Relaxed crystal structures

KZr2TiN4 (R-3m), relaxed in r2SCAN:
{"group": "R-3m", "cell": {"a": 3.216, "c": 34.648}, "sites": [["Ti", "3a", 0, 0, 0], ["K", "3b", 0, 0, 0.5], ["Zr", "6c", 0, 0, 0.2573], ["N", "6c", 0, 0, 0.3674], ["N", "6c", 0, 0, 0.1053]]}

BaZrTiTaN4 (R3m), relaxed in r2SCAN:
{"group": "R3m", "cell": {"a": 3.213, "c": 34.016}, "sites": [["Ti", "3a", 0, 0, 0], ["Ba", "3a", 0, 0, 0.4965], ["Ta", "3a", 0, 0, 0.7361], ["Zr", "3a", 0, 0, 0.257], ["N", "3a", 0, 0, 0.3674], ["N", "3a", 0, 0, 0.1013], ["N", "3a", 0, 0, 0.6305], ["N", "3a", 0, 0, 0.8908]]}

ZrTiNbN4 (P2/m), relaxed in r2SCAN:
{"group": "P2/m", "cell": {"a": 5.162, "b": 3.11, "c": 5.473, "beta": 108.07}, "sites": [["Nb", "1g", 0.5, 0, 0.5], ["Zr", "1e", 0.5, 0.5, 0], ["Ti", "1f", 0, 0.5, 0.5], ["N", "2n", 0.2685, 0.5, 0.2852], ["N", "2m", 0.2476, 0, 0.7348]]}

Zr3TiN5 (Cm), relaxed in r2SCAN:
{"group": "Cm", "cell": {"a": 10.709, "b": 3.158, "c": 7.862, "beta": 121.93}, "sites": [["Ti", "2a", 0.2, 0, 0.8], ["Zr", "2a", 0.3843, 0, 0.6055], ["Zr", "2a", 0.5544, 0, 0.3629], ["Zr", "2a", 0.7407, 0, 0.1599], ["N", "2a", 0.1688, 0, 0.2899], ["N", "2a", 0.3463, 0, 0.084], ["N", "2a", 0.5999, 0, 0.8517], ["N", "2a", 0.7698, 0, 0.6762], ["N", "2a", -0.0336, 0, 0.4761]]}

Zr2TiN4 (P2/m), relaxed in r2SCAN:
{"group": "P2/m", "cell": {"a": 5.184, "b": 3.211, "c": 5.503, "beta": 107.96}, "sites": [["Zr", "1g", 0.5, 0, 0.5], ["Zr", "1e", 0.5, 0.5, 0], ["Ti", "1f", 0, 0.5, 0.5], ["N", "2n", 0.2583, 0.5, 0.284], ["N", "2m", 0.247, 0, 0.7445]]}

ZrTiWN4 (P2/m), relaxed in r2SCAN:
{"group": "P2/m", "cell": {"a": 5.146, "b": 3.054, "c": 5.454, "beta": 108.21}, "sites": [["W", "1g", 0.5, 0, 0.5], ["Zr", "1e", 0.5, 0.5, 0], ["Ti", "1f", 0, 0.5, 0.5], ["N", "2n", 0.2728, 0.5, 0.2862], ["N", "2m", 0.2447, 0, 0.7333]]}

ZrTiTaWN5 (R3m), relaxed in r2SCAN:
{"group": "R3m", "cell": {"a": 2.999, "c": 35.758}, "sites": [["W", "3a", 0, 0, 0.3882], ["Zr", "3a", 0, 0, 0.8015], ["Ti", "3a", 0, 0, 0.2067], ["Ta", "3a", 0, 0, 0.6125], ["N", "3a", 0, 0, 0.0204], ["N", "3a", 0, 0, 0.09], ["N", "3a", 0, 0, 0.5084], ["N", "3a", 0, 0, 0.9085], ["N", "3a", 0, 0, 0.9813]]}

ZrTiW2N5 (R3m), relaxed in r2SCAN:
{"group": "R3m", "cell": {"a": 2.97, "c": 35.985}, "sites": [["W", "3a", 0, 0, 0.3882], ["Zr", "3a", 0, 0, 0.8024], ["Ti", "3a", 0, 0, 0.2045], ["W", "3a", 0, 0, 0.6139], ["N", "3a", 0, 0, 0.0205], ["N", "3a", 0, 0, 0.0898], ["N", "3a", 0, 0, 0.509], ["N", "3a", 0, 0, 0.9119], ["N", "3a", 0, 0, 0.9816]]}

Th3ZrTiN5 (Cm), relaxed in PBEsol:
{"group": "Cm", "cell": {"a": 11.619, "b": 3.353, "c": 8.365, "beta": 119.88}, "sites": [["Th", "2a", 0, 0, 0], ["Ti", "2a", 0.2117, 0, 0.8247], ["Th", "2a", 0.4029, 0, 0.6117], ["Th", "2a", 0.5983, 0, 0.4003], ["Zr", "2a", 0.7963, 0, 0.189], ["N", "2a", 0.2173, 0, 0.2943], ["N", "2a", 0.378, 0, 0.0853], ["N", "2a", 0.6229, 0, 0.9083], ["N", "2a", 0.7795, 0, 0.7184], ["N", "2a", -0.0022, 0, 0.5027]]}

SrZrTiTaN4 (R3m), relaxed in r2SCAN:
{"group": "R3m", "cell": {"a": 3.204, "c": 32.521}, "sites": [["Ti", "3a", 0, 0, 0], ["Sr", "3a", 0, 0, 0.4956], ["Ta", "3a", 0, 0, 0.7384], ["Zr", "3a", 0, 0, 0.2542], ["N", "3a", 0, 0, 0.3685], ["N", "3a", 0, 0, 0.107], ["N", "3a", 0, 0, 0.6285], ["N", "3a", 0, 0, 0.8843]]}

ZrTiNb2N5 (Cm), relaxed in r2SCAN:
{"group": "Cm", "cell": {"a": 9.83, "b": 4.298, "c": 6.872, "beta": 134.91}, "sites": [["Zr", "2a", 0.2, 0, 0.8], ["Ti", "2a", 0.7707, 0, 0.1639], ["Nb", "2a", 0.3795, 0, 0.5739], ["Nb", "2a", 0.5982, 0, 0.3782], ["N", "2a", 0.8853, 0, 0.5633], ["N", "2a", 0.3019, 0, 0.198], ["N", "2a", 0.085, 0, 0.383], ["N", "2a", 0.6757, 0, 0.7729], ["N", "2a", 0.4979, 0, -0.012]]}

La2Zr4Ti2N9 (C2/m), relaxed in PBEsol:
{"group": "C2/m", "cell": {"a": 5.524, "b": 9.547, "c": 8.434, "beta": 90.28}, "sites": [["La", "4g", 0, 0.3349, 0], ["Ti", "4i", 0.6723, 0, 0.3384], ["Zr", "8j", 0.6652, 0.3364, 0.3442], ["N", "4i", 0.3573, 0, 0.213], ["N", "8j", 0.8233, 0.1637, 0.2107], ["N", "2c", 0, 0, 0.5], ["N", "4h", 0, 0.3372, 0.5]]}

La3Zr4Ti2N9 (C2/m), relaxed in PBEsol:
{"group": "C2/m", "cell": {"a": 5.611, "b": 9.701, "c": 8.433, "beta": 89.95}, "sites": [["La", "4g", 0, 0.3331, 0], ["La", "2a", 0, 0, 0], ["Ti", "4i", 0.6631, 0, 0.3386], ["Zr", "8j", 0.6677, 0.3344, 0.3462], ["N", "4i", 0.3454, 0, 0.2116], ["N", "8j", 0.8265, 0.1602, 0.2135], ["N", "2c", 0, 0, 0.5], ["N", "4h", 0, 0.3385, 0.5]]}

La2Zr4Ti2N9 (C2/m), relaxed in r2SCAN:
{"group": "C2/m", "cell": {"a": 5.567, "b": 9.633, "c": 8.507, "beta": 90.38}, "sites": [["La", "4g", 0, 0.3351, 0], ["Ti", "4i", 0.6739, 0, 0.3359], ["Zr", "8j", 0.6661, 0.3368, 0.3439], ["N", "4i", 0.3576, 0, 0.2143], ["N", "8j", 0.823, 0.1638, 0.2128], ["N", "2c", 0, 0, 0.5], ["N", "4h", 0, 0.3358, 0.5]]}
